Relaxed structures from a DFT study of an adatom of Fe on free-standing monolayer phosphorene

They can include metastable forms and reference structures, such as a clean host or a free molecule. Learned potentials proposed many of the starting structures, and made any amorphous part.

A slab (FeP144, net moment 2 μB), relaxed in r2SCAN+rVV10:
145
Lattice="19.7268 0 0 0 27.5215 0 0 0 18" pbc="T T F"
P 0 27.142 7.301
P 0 22.406 7.358
P 1.636 25.661 7.36
P 18.092 25.661 7.359
P 1.693 20.995 7.499
P 18.034 20.995 7.499
P 4.938 25.644 7.491
P 8.222 25.64 7.538
P 11.504 25.64 7.538
P 14.789 25.644 7.49
P 3.292 27.114 7.475
P 6.585 27.116 7.517
P 9.863 27.111 7.539
P 13.142 27.116 7.516
P 16.435 27.114 7.473
P 1.642 2.697 7.565
P 4.927 2.705 7.563
P 8.219 2.711 7.563
P 11.508 2.711 7.562
P 14.8 2.705 7.562
P 18.085 2.697 7.565
P 0 4.166 7.58
P 3.283 4.172 7.583
P 6.57 4.175 7.583
P 9.863 4.181 7.579
P 13.157 4.175 7.582
P 16.445 4.172 7.582
P 1.644 7.285 7.604
P 4.93 7.285 7.603
P 8.218 7.285 7.603
P 11.509 7.285 7.602
P 14.797 7.285 7.602
P 18.083 7.285 7.604
P 0 8.754 7.605
P 3.287 8.755 7.605
P 6.574 8.755 7.605
P 9.863 8.753 7.605
P 13.153 8.755 7.604
P 16.44 8.755 7.605
P 1.645 11.874 7.598
P 4.933 11.875 7.601
P 8.221 11.875 7.602
P 11.506 11.875 7.601
P 14.794 11.875 7.6
P 18.082 11.874 7.597
P 0 13.343 7.59
P 3.289 13.344 7.593
P 6.577 13.345 7.599
P 9.863 13.346 7.598
P 13.15 13.345 7.598
P 16.438 13.344 7.593
P 1.65 16.461 7.574
P 4.94 16.463 7.586
P 8.221 16.478 7.593
P 11.506 16.478 7.593
P 14.787 16.463 7.585
P 18.077 16.461 7.574
P 0 17.926 7.559
P 3.296 17.93 7.572
P 6.574 17.944 7.585
P 9.863 17.948 7.592
P 13.153 17.944 7.585
P 16.431 17.93 7.571
P 4.921 21.09 7.584
P 8.215 21.07 7.582
P 11.512 21.07 7.581
P 14.806 21.09 7.583
P 3.264 22.547 7.568
P 6.575 22.545 7.578
P 9.863 22.535 7.573
P 13.152 22.545 7.578
P 16.463 22.547 7.567
P 0 23.226 9.432
P 0 0.307 9.486
P 1.463 24.854 9.477
P 18.264 24.853 9.476
P 3.28 0.353 9.59
P 6.575 0.39 9.616
P 9.864 0.401 9.633
P 13.152 0.39 9.615
P 16.447 0.353 9.589
P 1.631 1.809 9.632
P 4.914 1.838 9.636
P 14.813 1.838 9.635
P 18.096 1.809 9.632
P 8.215 1.866 9.642
P 11.513 1.866 9.641
P 0 18.767 9.64
P 1.639 20.24 9.616
P 18.088 20.24 9.615
P 3.23 23.455 9.644
P 16.497 23.455 9.644
P 8.215 24.845 9.639
P 11.512 24.845 9.639
P 4.916 24.87 9.595
P 14.812 24.87 9.594
P 0 4.975 9.676
P 3.286 4.977 9.679
P 6.573 4.98 9.68
P 9.864 4.982 9.676
P 13.154 4.98 9.678
P 16.441 4.977 9.678
P 1.642 6.448 9.69
P 4.929 6.45 9.689
P 14.798 6.45 9.688
P 18.085 6.448 9.689
P 8.218 6.451 9.688
P 11.509 6.451 9.688
P 0 9.584 9.692
P 3.287 9.583 9.693
P 6.575 9.582 9.693
P 9.864 9.58 9.693
P 13.152 9.582 9.692
P 16.44 9.583 9.692
P 1.644 11.054 9.689
P 4.932 11.053 9.691
P 8.22 11.051 9.692
P 11.507 11.051 9.691
P 14.795 11.053 9.69
P 18.083 11.054 9.689
P 0 14.178 9.675
P 3.287 14.179 9.678
P 6.578 14.177 9.685
P 9.864 14.181 9.684
P 13.149 14.176 9.684
P 16.44 14.179 9.678
P 1.643 15.649 9.669
P 4.933 15.646 9.677
P 8.219 15.65 9.681
P 11.508 15.65 9.681
P 14.794 15.646 9.677
P 18.083 15.649 9.668
P 3.284 18.772 9.654
P 6.569 18.783 9.67
P 9.864 18.781 9.678
P 13.158 18.783 9.67
P 16.443 18.772 9.654
P 4.921 20.251 9.666
P 8.216 20.25 9.671
P 11.511 20.25 9.671
P 14.806 20.251 9.666
P 6.554 23.388 9.655
P 9.864 23.374 9.655
P 13.173 23.388 9.655
Fe 0 26.042 10.699

A slab (FeP144, net moment 4 μB), relaxed in r2SCAN+rVV10:
145
Lattice="19.7268 0 0 0 27.5215 0 0 0 18" pbc="T T F"
P 1.8 25.925 7.036
P 0.039 27.303 7.131
P 3.478 27.362 7.212
P 5.012 25.757 7.305
P 18.26 25.691 7.428
P 6.696 27.175 7.418
P 8.289 25.655 7.483
P 16.489 27.01 7.548
P 9.951 27.107 7.52
P 11.556 2.736 7.61
P 14.838 2.712 7.634
P 1.675 2.754 7.605
P 4.992 2.801 7.564
P 8.267 2.782 7.573
P 18.102 2.753 7.577
P 0.026 4.215 7.649
P 6.633 4.27 7.647
P 6.509 22.455 7.623
P 11.554 25.594 7.601
P 13.249 27.006 7.611
P 3.313 4.231 7.659
P 9.926 4.228 7.657
P 13.205 4.194 7.677
P 16.454 4.208 7.669
P 8.171 20.998 7.746
P 3.192 22.475 7.672
P 9.827 22.462 7.69
P 14.876 25.506 7.707
P 1.656 7.319 7.786
P 4.944 7.319 7.782
P 8.24 7.322 7.782
P 11.529 7.32 7.783
P 14.811 7.318 7.79
P 18.095 7.32 7.787
P 0.011 8.786 7.832
P 3.298 8.787 7.829
P 6.589 8.785 7.826
P 9.883 8.789 7.827
P 13.169 8.789 7.832
P 16.452 8.788 7.835
P 4.844 21.007 7.779
P 11.478 20.998 7.799
P 13.126 22.463 7.796
P 1.632 11.887 7.913
P 4.918 11.883 7.904
P 8.207 11.878 7.897
P 11.496 11.881 7.899
P 14.788 11.887 7.908
P 18.075 11.89 7.915
P 6.562 13.348 7.917
P 9.848 13.347 7.913
P 3.275 13.353 7.931
P 13.139 13.351 7.922
P 16.43 13.357 7.937
P 19.716 13.357 7.943
P 4.89 16.449 7.925
P 8.174 16.447 7.911
P 11.465 16.43 7.91
P 14.766 16.433 7.941
P 3.247 17.92 7.936
P 6.531 17.917 7.889
P 9.825 17.906 7.881
P 13.113 17.895 7.899
P 14.768 20.997 7.887
P 1.605 16.456 7.965
P 18.058 16.452 7.975
P 16.404 17.907 7.974
P 19.692 17.927 7.985
P 1.527 21.048 7.951
P 18.039 20.98 7.996
P 16.421 22.467 7.953
P 19.609 22.498 8.205
P 1.67 25.161 9.081
P 0.03 0.33 9.309
P 3.374 0.363 9.395
P 4.915 25.013 9.433
P 6.632 0.405 9.54
P 16.505 0.322 9.618
P 9.901 0.399 9.614
P 1.705 1.775 9.637
P 18.14 1.796 9.608
P 4.981 1.86 9.596
P 8.265 1.873 9.624
P 6.484 23.485 9.612
P 3.183 23.663 9.569
P 8.18 24.89 9.593
Fe 19.237 25.407 9.558
P 13.198 0.368 9.677
P 11.559 1.846 9.669
P 14.861 1.812 9.697
P 9.788 23.397 9.728
P 11.44 24.856 9.714
P 0.022 4.946 9.772
P 16.465 4.95 9.789
P 3.315 4.953 9.783
P 6.611 4.966 9.778
P 9.897 4.958 9.782
P 13.181 4.95 9.794
P 1.664 6.417 9.842
P 4.957 6.426 9.842
P 8.257 6.434 9.843
P 11.541 6.425 9.843
P 18.107 6.418 9.843
P 13.066 23.391 9.843
P 14.822 6.421 9.85
P 0.002 9.549 9.945
P 3.291 9.548 9.942
P 6.578 9.548 9.938
P 9.868 9.552 9.939
P 13.153 9.555 9.943
P 16.44 9.553 9.946
P 6.531 18.818 9.949
P 9.799 18.794 9.944
P 11.454 20.246 9.915
P 4.886 20.29 9.912
P 8.171 20.283 9.875
P 14.763 24.803 9.86
P 1.646 11.018 9.983
P 4.934 11.019 9.977
P 8.22 11.02 9.972
P 11.508 11.026 9.975
P 14.796 11.024 9.981
P 18.084 11.021 9.985
P 3.275 14.157 10.028
P 6.556 14.161 10.011
P 9.833 14.16 10.007
P 13.117 14.152 10.018
P 16.411 14.152 10.037
P 19.71 14.151 10.044
P 1.627 15.624 10.049
P 4.913 15.633 10.019
P 8.193 15.637 10.007
P 11.476 15.629 10.008
P 14.761 15.62 10.033
P 13.075 18.748 9.971
P 3.282 18.774 10.011
P 1.631 20.234 10.032
P 14.726 20.199 9.996
P 18.06 15.619 10.057
P 16.354 18.704 10.07
P 19.708 18.754 10.075
P 18.009 20.174 10.073
P 16.189 23.144 10.061
P 0.002 23.185 10.377
P 17.915 24.125 10.964

A slab (FeP144, net moment 2 μB), relaxed in r2SCAN+rVV10:
145
Lattice="19.7268 0 0 0 27.5215 0 0 0 18" pbc="T T F"
P 16.306 27.217 7.423
P 18.099 2.76 7.701
P 14.798 25.625 7.733
P 1.663 2.738 7.81
P 4.934 2.707 7.801
P 8.216 2.706 7.804
P 11.501 2.704 7.788
P 14.774 2.719 7.81
P 0.027 4.222 7.752
P 3.311 4.2 7.784
P 6.576 4.177 7.798
P 9.859 4.175 7.797
P 13.134 4.188 7.788
P 16.417 4.194 7.755
P 1.648 7.306 7.786
P 4.937 7.305 7.79
P 8.221 7.299 7.79
P 11.506 7.299 7.793
P 14.792 7.301 7.783
P 18.082 7.306 7.781
P 0.002 8.774 7.782
P 3.292 8.775 7.789
P 6.581 8.774 7.79
P 9.863 8.769 7.791
P 13.148 8.77 7.789
P 16.435 8.772 7.781
P 1.644 11.885 7.799
P 4.933 11.883 7.799
P 8.221 11.881 7.798
P 11.508 11.882 7.797
P 14.796 11.884 7.797
P 18.083 11.885 7.798
P 0.001 13.355 7.804
P 3.289 13.353 7.804
P 6.578 13.352 7.803
P 9.864 13.352 7.802
P 13.151 13.352 7.801
P 16.439 13.354 7.802
P 1.644 16.468 7.83
P 4.937 16.461 7.821
P 8.221 16.469 7.821
P 11.504 16.462 7.814
P 14.797 16.468 7.822
P 18.084 16.47 7.832
P 3.293 17.932 7.837
P 6.576 17.937 7.834
P 9.865 17.938 7.828
P 13.148 17.933 7.823
P 16.44 17.939 7.845
P 13.163 22.525 7.842
P 8.193 25.626 7.84
P 11.471 25.622 7.808
P 0.03 27.129 7.777
P 6.548 27.095 7.841
P 9.833 27.101 7.804
P 13.131 27.067 7.775
P 0.001 17.939 7.853
P 1.643 21.049 7.896
P 14.802 21.048 7.86
P 18.09 21.026 7.9
P 4.923 21.057 7.882
P 8.215 21.059 7.862
P 11.514 21.06 7.854
P 3.279 22.524 7.913
P 6.568 22.526 7.883
P 9.864 22.524 7.861
P 16.465 22.511 7.925
P 1.591 25.57 7.92
P 4.906 25.621 7.89
P 17.981 25.815 7.888
P 3.232 27.051 7.892
P 19.711 22.513 7.97
P 16.434 0.418 9.54
P 0.033 0.523 9.832
P 18.046 1.936 9.778
P 16.442 5.004 9.85
P 3.276 0.447 9.949
P 6.573 0.424 9.916
P 9.855 0.413 9.888
P 13.14 0.388 9.862
P 4.935 1.896 9.9
P 8.22 1.891 9.896
P 11.509 1.868 9.874
P 14.775 1.87 9.894
P 1.696 1.991 9.93
P 3.298 5.021 9.873
P 6.575 5.011 9.885
P 9.864 5.006 9.885
P 13.145 5.007 9.876
P 19.723 5.014 9.85
P 1.645 6.481 9.873
P 4.939 6.491 9.881
P 8.221 6.476 9.881
P 11.504 6.481 9.884
P 14.796 6.47 9.869
P 18.078 6.482 9.867
P 0 9.586 9.876
P 3.289 9.589 9.881
P 6.578 9.588 9.882
P 9.864 9.587 9.883
P 13.152 9.587 9.88
P 16.439 9.586 9.874
P 1.644 11.056 9.886
P 4.934 11.058 9.887
P 8.222 11.058 9.887
P 11.508 11.056 9.886
P 14.796 11.055 9.885
P 18.082 11.055 9.884
P 0.001 14.161 9.9
P 3.291 14.16 9.899
P 6.58 14.161 9.897
P 9.865 14.163 9.895
P 13.15 14.163 9.894
P 16.437 14.162 9.898
P 1.646 15.629 9.913
P 4.935 15.629 9.906
P 8.222 15.632 9.905
P 11.507 15.633 9.901
P 14.793 15.632 9.907
P 18.082 15.629 9.915
P 3.298 18.722 9.935
P 6.582 18.74 9.932
P 9.869 18.75 9.923
P 13.145 18.736 9.917
P 16.422 18.729 9.948
P 8.222 20.214 9.941
P 11.513 20.219 9.936
P 14.782 20.205 9.945
P 9.874 23.358 9.945
P 13.18 23.413 9.908
P 8.223 24.823 9.94
P 11.506 24.844 9.905
P 14.874 24.836 9.895
P 0.006 18.723 9.959
P 1.656 20.188 9.972
P 4.933 20.203 9.958
P 18.079 20.186 9.98
P 3.292 23.348 10.005
P 6.582 23.35 9.972
P 1.591 24.763 10.04
P 4.933 24.82 9.982
Fe 18.116 26.481 10.02
P 0.088 23.137 10.125
P 16.339 23.181 10.06
P 18.087 24.413 10.577

A slab (FeP144, charge +1, net moment 3 μB), relaxed in HSE06:
145
Lattice="19.7035 0 0 0 27.4992 0 0 0 18" pbc="T T F"
P 0 22.371 7.343
P 1.649 25.64 7.414
P 18.055 25.64 7.414
P 0 27.11 7.438
P 1.646 2.738 7.498
P 4.926 2.707 7.516
P 8.211 2.697 7.522
P 11.493 2.697 7.522
P 14.778 2.707 7.516
P 18.058 2.737 7.498
P 0 4.204 7.506
P 3.298 4.194 7.507
P 6.572 4.17 7.521
P 9.852 4.168 7.521
P 13.132 4.17 7.521
P 16.406 4.194 7.507
P 1.643 7.296 7.523
P 4.929 7.291 7.525
P 8.21 7.284 7.526
P 11.493 7.284 7.526
P 14.775 7.291 7.524
P 18.06 7.296 7.523
P 0 8.764 7.52
P 3.288 8.762 7.522
P 6.572 8.758 7.525
P 9.852 8.754 7.527
P 13.132 8.758 7.525
P 16.415 8.762 7.522
P 1.644 11.868 7.524
P 4.93 11.868 7.527
P 8.212 11.868 7.529
P 11.492 11.868 7.529
P 14.774 11.868 7.527
P 18.06 11.868 7.524
P 0 13.335 7.523
P 3.287 13.336 7.525
P 6.571 13.337 7.53
P 9.852 13.339 7.53
P 13.133 13.337 7.529
P 16.417 13.336 7.525
P 1.65 16.434 7.51
P 4.937 16.441 7.522
P 14.767 16.441 7.522
P 18.054 16.434 7.51
P 8.213 16.455 7.529
P 11.491 16.455 7.529
P 0 17.897 7.505
P 3.292 17.904 7.516
P 6.569 17.921 7.527
P 9.852 17.927 7.532
P 13.134 17.921 7.526
P 16.411 17.904 7.515
P 1.691 20.957 7.452
P 4.936 21.046 7.521
P 8.212 21.047 7.53
P 11.492 21.048 7.529
P 14.768 21.046 7.52
P 18.013 20.957 7.451
P 3.276 22.493 7.516
P 6.572 22.52 7.532
P 9.852 22.519 7.533
P 13.131 22.52 7.532
P 16.428 22.493 7.516
P 4.929 25.621 7.497
P 8.211 25.615 7.521
P 11.492 25.615 7.52
P 14.775 25.622 7.497
P 3.294 27.101 7.494
P 6.574 27.091 7.509
P 9.852 27.087 7.518
P 13.13 27.091 7.509
P 16.409 27.101 7.494
P 0 23.17 9.406
P 1.565 24.708 9.442
P 18.138 24.708 9.442
P 0 0.512 9.498
P 1.64 20.193 9.549
P 18.064 20.193 9.549
P 3.278 0.412 9.578
P 6.568 0.404 9.591
P 9.852 0.404 9.599
P 13.136 0.404 9.591
P 16.425 0.412 9.578
P 1.677 1.927 9.582
P 4.927 1.876 9.595
P 8.21 1.876 9.6
P 11.494 1.876 9.6
P 14.776 1.876 9.595
P 18.026 1.927 9.582
P 0 5.01 9.588
P 3.285 5.004 9.59
P 6.568 4.992 9.6
P 9.852 4.988 9.6
P 13.136 4.992 9.6
P 16.418 5.004 9.589
P 1.645 6.475 9.6
P 4.931 6.468 9.602
P 8.211 6.459 9.604
P 11.493 6.459 9.603
P 14.773 6.468 9.602
P 18.059 6.475 9.599
P 0 9.581 9.599
P 3.285 9.579 9.601
P 6.569 9.577 9.604
P 9.852 9.574 9.606
P 13.134 9.577 9.604
P 16.419 9.579 9.601
P 1.643 11.049 9.602
P 4.928 11.047 9.605
P 8.212 11.045 9.607
P 11.492 11.045 9.607
P 14.775 11.047 9.605
P 18.061 11.049 9.602
P 0 14.157 9.599
P 3.286 14.158 9.602
P 6.571 14.158 9.608
P 9.852 14.162 9.608
P 13.132 14.158 9.608
P 16.418 14.158 9.602
P 1.642 15.626 9.592
P 4.929 15.626 9.602
P 8.21 15.631 9.607
P 11.494 15.631 9.607
P 14.775 15.627 9.602
P 18.061 15.626 9.592
P 0 18.723 9.577
P 3.288 18.733 9.591
P 6.569 18.748 9.604
P 13.135 18.748 9.604
P 16.415 18.733 9.59
P 9.852 18.752 9.609
P 4.922 20.212 9.595
P 8.208 20.221 9.606
P 11.495 20.221 9.606
P 14.781 20.212 9.595
P 3.29 23.331 9.608
P 6.564 23.341 9.61
P 9.852 23.338 9.613
P 13.14 23.341 9.61
P 16.413 23.331 9.607
P 4.922 24.817 9.582
P 8.209 24.812 9.607
P 11.495 24.812 9.607
P 14.782 24.817 9.582
Fe 0 26.059 10.657

A slab (FeP144, charge +1, net moment 5 μB), relaxed in HSE06:
145
Lattice="19.7035 0 0 0 27.4992 0 0 0 18" pbc="T T F"
P 0.057 27.136 7.291
P 16.362 27.136 7.292
P 18.062 2.839 7.378
P 18.062 25.729 7.358
P 1.648 2.719 7.548
P 14.773 2.719 7.55
P 0.055 4.248 7.48
P 16.364 4.248 7.48
P 18.062 7.317 7.539
P 4.929 2.683 7.575
P 8.21 2.683 7.584
P 11.491 2.683 7.577
P 3.302 4.168 7.559
P 6.57 4.153 7.574
P 9.85 4.153 7.575
P 13.118 4.167 7.561
P 1.652 7.309 7.554
P 4.929 7.292 7.571
P 8.21 7.285 7.576
P 11.491 7.292 7.572
P 14.768 7.309 7.555
P 0.008 8.779 7.557
P 3.296 8.772 7.572
P 6.572 8.758 7.58
P 9.848 8.758 7.581
P 13.123 8.772 7.573
P 16.411 8.779 7.558
P 1.644 11.883 7.593
P 4.929 11.879 7.598
P 8.21 11.876 7.598
P 11.491 11.879 7.599
P 14.775 11.883 7.595
P 18.061 11.885 7.593
P 3.288 13.349 7.608
P 6.571 13.348 7.606
P 9.849 13.348 7.607
P 13.132 13.349 7.61
P 0.002 13.35 7.612
P 16.418 13.35 7.613
P 4.933 16.45 7.615
P 1.645 16.453 7.623
P 8.21 16.461 7.62
P 11.487 16.45 7.617
P 14.774 16.453 7.624
P 18.061 16.458 7.629
P 0.003 17.918 7.647
P 3.29 17.918 7.621
P 6.568 17.929 7.623
P 9.853 17.929 7.624
P 13.13 17.919 7.623
P 16.417 17.918 7.648
P 1.65 21.039 7.631
P 8.21 21.05 7.641
P 14.769 21.039 7.632
P 18.062 20.992 7.618
P 4.92 21.057 7.644
P 11.5 21.057 7.645
P 3.278 22.527 7.645
P 6.567 22.52 7.649
P 9.852 22.52 7.649
P 13.142 22.527 7.646
P 1.6 25.579 7.59
P 4.937 25.591 7.606
P 8.21 25.607 7.613
P 11.483 25.591 7.607
P 14.819 25.578 7.593
P 3.265 27.024 7.584
P 13.155 27.024 7.586
P 6.568 27.079 7.591
P 9.852 27.079 7.592
P 16.447 22.473 7.703
P 19.676 22.474 7.703
P 16.492 0.489 9.357
P 19.632 0.491 9.356
P 18.061 2.014 9.425
P 3.274 0.389 9.646
P 13.146 0.389 9.647
P 1.639 1.87 9.635
P 14.782 1.869 9.636
P 3.282 4.997 9.634
P 6.565 4.986 9.649
P 9.854 4.986 9.65
P 13.138 4.997 9.636
P 16.423 5.01 9.578
P 19.701 5.011 9.578
P 1.645 6.472 9.626
P 4.928 6.462 9.647
P 11.492 6.461 9.648
P 14.776 6.471 9.628
P 18.062 6.479 9.606
P 0.001 9.575 9.644
P 16.419 9.575 9.645
P 6.564 0.403 9.669
P 9.856 0.403 9.67
P 4.913 1.868 9.656
P 8.21 1.874 9.667
P 11.506 1.867 9.657
P 8.21 6.453 9.651
P 3.287 9.576 9.655
P 6.569 9.572 9.662
P 9.851 9.572 9.663
P 13.133 9.576 9.657
P 1.643 11.042 9.664
P 4.93 11.044 9.671
P 8.21 11.042 9.671
P 11.49 11.044 9.672
P 14.777 11.042 9.665
P 18.062 11.041 9.661
P 0.004 14.155 9.696
P 3.289 14.156 9.692
P 6.571 14.158 9.689
P 9.848 14.158 9.69
P 13.13 14.156 9.694
P 16.417 14.155 9.697
P 1.646 15.623 9.697
P 4.93 15.627 9.693
P 8.21 15.631 9.695
P 11.49 15.627 9.695
P 14.774 15.623 9.698
P 18.062 15.619 9.699
P 0.013 18.734 9.732
P 3.295 18.73 9.702
P 6.567 18.746 9.705
P 9.852 18.746 9.705
P 13.125 18.731 9.704
P 16.407 18.734 9.732
P 1.656 20.197 9.703
P 4.924 20.214 9.714
P 8.21 20.215 9.713
P 11.495 20.214 9.716
P 14.764 20.198 9.704
P 18.062 20.186 9.697
P 6.565 23.345 9.726
P 9.854 23.345 9.726
P 3.278 23.377 9.718
P 13.142 23.376 9.719
P 1.562 24.778 9.724
P 4.93 24.829 9.698
P 8.21 24.816 9.706
P 11.489 24.828 9.7
P 14.857 24.777 9.726
Fe 18.066 26.085 9.68
P 0.132 23.083 9.839
P 16.289 23.084 9.838
P 18.062 23.99 10.709

A slab (FeP144, charge +1, net moment 5 μB), relaxed in HSE06:
145
Lattice="19.7035 0 0 0 27.4992 0 0 0 18" pbc="T T F"
P 0.001 27.089 7.144
P 1.647 25.631 7.185
P 18.058 25.633 7.186
P 0.001 22.426 7.293
P 4.939 25.609 7.326
P 14.765 25.609 7.326
P 3.302 27.091 7.28
P 6.58 27.084 7.348
P 13.123 27.084 7.347
P 16.402 27.092 7.279
P 1.637 2.718 7.399
P 4.923 2.699 7.413
P 8.209 2.703 7.41
P 11.493 2.703 7.409
P 14.78 2.7 7.41
P 18.066 2.718 7.399
P 0 4.19 7.43
P 3.287 4.175 7.437
P 6.564 4.169 7.441
P 9.851 4.175 7.435
P 13.138 4.17 7.439
P 16.416 4.176 7.435
P 1.672 20.995 7.417
P 18.032 20.996 7.417
P 3.271 22.512 7.445
P 6.571 22.512 7.436
P 9.852 22.505 7.434
P 13.133 22.512 7.436
P 16.433 22.513 7.446
P 8.216 25.606 7.372
P 11.487 25.606 7.372
P 9.852 27.083 7.368
P 1.642 7.292 7.492
P 4.925 7.286 7.492
P 8.208 7.282 7.491
P 11.494 7.282 7.491
P 14.778 7.286 7.491
P 18.061 7.292 7.491
P 9.851 8.75 7.505
P 0 8.759 7.504
P 3.286 8.758 7.505
P 6.569 8.753 7.506
P 13.134 8.753 7.505
P 16.417 8.758 7.504
P 1.643 11.869 7.524
P 4.928 11.869 7.525
P 8.211 11.869 7.525
P 11.492 11.869 7.525
P 14.775 11.869 7.524
P 18.06 11.869 7.523
P 0 13.336 7.524
P 3.286 13.337 7.526
P 6.57 13.338 7.527
P 9.852 13.339 7.526
P 13.134 13.338 7.526
P 16.418 13.337 7.525
P 1.647 16.444 7.505
P 18.057 16.444 7.504
P 4.931 16.45 7.512
P 8.211 16.461 7.515
P 11.493 16.461 7.514
P 14.773 16.45 7.511
P 0 17.907 7.491
P 3.287 17.915 7.498
P 6.566 17.927 7.504
P 9.852 17.931 7.506
P 13.138 17.927 7.503
P 16.417 17.915 7.498
P 8.208 21.035 7.459
P 11.496 21.036 7.459
P 4.921 21.053 7.467
P 14.783 21.054 7.467
P -0.001 0.396 9.254
P 0.001 23.291 9.348
P 1.586 24.819 9.283
P 18.12 24.818 9.282
P 3.277 0.34 9.387
P 16.425 0.341 9.386
P 6.572 0.37 9.441
P 13.131 0.371 9.44
P 4.931 24.862 9.434
P 14.773 24.863 9.434
P 9.852 0.383 9.456
P 1.658 1.831 9.457
P 4.914 1.821 9.47
P 14.788 1.822 9.468
P 18.044 1.832 9.457
P 8.206 1.85 9.475
P 11.497 1.851 9.474
P 0 4.97 9.523
P 3.281 4.964 9.529
P 6.566 4.958 9.532
P 9.852 4.957 9.529
P 13.137 4.958 9.531
P 16.421 4.964 9.527
P 1.636 20.231 9.518
P 18.068 20.231 9.518
P 3.277 23.403 9.513
P 6.56 23.372 9.496
P 9.852 23.357 9.499
P 13.144 23.373 9.497
P 16.427 23.405 9.514
P 8.212 24.833 9.47
P 11.492 24.833 9.47
P 1.643 6.437 9.557
P 4.926 6.431 9.558
P 8.209 6.428 9.557
P 11.494 6.428 9.556
P 14.777 6.431 9.556
P 18.06 6.437 9.556
P 0 9.568 9.587
P 3.285 9.566 9.588
P 6.569 9.563 9.589
P 9.852 9.561 9.588
P 13.135 9.563 9.588
P 16.419 9.566 9.587
P 1.643 11.037 9.598
P 4.928 11.035 9.599
P 8.211 11.033 9.598
P 11.492 11.033 9.597
P 14.775 11.035 9.598
P 18.06 11.037 9.597
P 0 14.166 9.598
P 3.285 14.168 9.6
P 6.57 14.169 9.602
P 9.852 14.172 9.601
P 13.133 14.169 9.601
P 16.418 14.167 9.599
P 1.642 15.636 9.588
P 4.927 15.638 9.594
P 8.21 15.642 9.595
P 11.494 15.642 9.595
P 14.776 15.638 9.593
P 18.061 15.636 9.587
P 0 18.758 9.555
P 3.283 18.769 9.564
P 6.566 18.777 9.572
P 9.852 18.777 9.574
P 13.138 18.777 9.571
P 16.421 18.769 9.564
P 4.921 20.244 9.551
P 8.208 20.248 9.551
P 11.496 20.248 9.551
P 14.783 20.244 9.551
Fe 0.008 26.017 10.856

A slab (FeP144, net moment 2 μB), relaxed in HSE06:
145
Lattice="19.7035 0 0 0 27.4992 0 0 0 18" pbc="T T F"
P 0 22.412 7.337
P 1.631 25.628 7.324
P 18.072 25.628 7.323
P 0 27.098 7.274
P 4.926 25.619 7.447
P 14.778 25.619 7.446
P 3.28 27.087 7.423
P 16.424 27.087 7.423
P 1.639 2.696 7.496
P 4.92 2.698 7.505
P 8.209 2.704 7.506
P 11.495 2.704 7.506
P 14.784 2.698 7.505
P 18.065 2.696 7.496
P 0 4.166 7.52
P 3.279 4.167 7.524
P 6.561 4.168 7.527
P 9.852 4.174 7.524
P 13.142 4.168 7.527
P 16.425 4.167 7.524
P 0 17.913 7.539
P 3.29 17.917 7.549
P 16.414 17.917 7.548
P 1.679 20.989 7.477
P 8.205 21.049 7.548
P 11.498 21.049 7.548
P 18.024 20.989 7.477
P 4.915 21.067 7.55
P 14.789 21.067 7.549
P 3.263 22.524 7.529
P 6.566 22.523 7.536
P 9.852 22.514 7.534
P 13.138 22.523 7.536
P 16.441 22.524 7.529
P 8.211 25.614 7.488
P 11.492 25.614 7.488
P 6.573 27.088 7.465
P 9.852 27.085 7.484
P 13.131 27.088 7.465
P 1.641 7.284 7.555
P 4.924 7.283 7.556
P 8.209 7.282 7.558
P 11.495 7.282 7.558
P 14.78 7.283 7.556
P 18.062 7.284 7.554
P 0 8.753 7.565
P 3.283 8.753 7.566
P 6.567 8.752 7.567
P 9.852 8.75 7.568
P 13.137 8.752 7.567
P 16.421 8.753 7.566
P 1.643 11.868 7.574
P 4.927 11.868 7.577
P 8.211 11.869 7.579
P 11.493 11.869 7.579
P 14.777 11.868 7.577
P 18.061 11.868 7.574
P 0 13.336 7.572
P 3.285 13.337 7.574
P 6.569 13.337 7.579
P 9.852 13.338 7.579
P 13.135 13.337 7.579
P 16.419 13.337 7.574
P 1.646 16.448 7.557
P 18.057 16.448 7.557
P 4.932 16.45 7.568
P 8.21 16.462 7.574
P 11.493 16.462 7.574
P 14.772 16.45 7.568
P 6.566 17.928 7.564
P 9.852 17.931 7.57
P 13.138 17.928 7.564
P 0 0.353 9.45
P 0 23.21 9.424
P 1.495 24.806 9.445
P 18.208 24.806 9.444
P 3.271 0.358 9.526
P 16.433 0.358 9.526
P 4.91 24.852 9.543
P 14.794 24.852 9.542
P 6.566 0.387 9.55
P 9.852 0.397 9.564
P 13.138 0.387 9.55
P 1.636 1.828 9.565
P 4.908 1.836 9.568
P 14.795 1.836 9.568
P 18.068 1.828 9.565
P 8.204 1.861 9.573
P 11.499 1.861 9.573
P 0 4.968 9.61
P 3.28 4.969 9.611
P 6.564 4.97 9.612
P 9.852 4.971 9.61
P 13.139 4.97 9.612
P 16.423 4.969 9.611
P 1.639 6.439 9.625
P 4.922 6.439 9.625
P 8.208 6.439 9.626
P 11.496 6.439 9.626
P 14.781 6.439 9.625
P 18.064 6.439 9.625
P 0 9.57 9.646
P 3.283 9.569 9.646
P 6.567 9.568 9.647
P 9.852 9.566 9.647
P 13.137 9.568 9.647
P 16.421 9.569 9.646
P 0 14.168 9.646
P 3.282 14.168 9.649
P 16.421 14.168 9.649
P 1.641 15.638 9.641
P 4.926 15.636 9.648
P 14.777 15.636 9.648
P 18.062 15.638 9.641
P 0 18.757 9.609
P 3.277 18.764 9.617
P 6.561 18.771 9.634
P 9.852 18.771 9.64
P 13.143 18.771 9.634
P 16.426 18.764 9.617
P 1.635 20.231 9.584
P 4.916 20.238 9.624
P 8.206 20.238 9.629
P 11.498 20.238 9.629
P 14.788 20.238 9.624
P 18.069 20.231 9.584
P 3.239 23.418 9.597
P 6.548 23.372 9.599
P 9.852 23.358 9.601
P 13.156 23.372 9.599
P 16.465 23.418 9.597
P 8.206 24.828 9.579
P 11.498 24.828 9.579
P 1.641 11.04 9.65
P 4.925 11.038 9.652
P 8.21 11.037 9.653
P 11.494 11.037 9.653
P 14.778 11.038 9.652
P 18.062 11.04 9.65
P 6.569 14.166 9.654
P 9.852 14.169 9.654
P 13.135 14.166 9.654
P 8.209 15.638 9.651
P 11.495 15.638 9.651
Fe 0 26.026 10.726
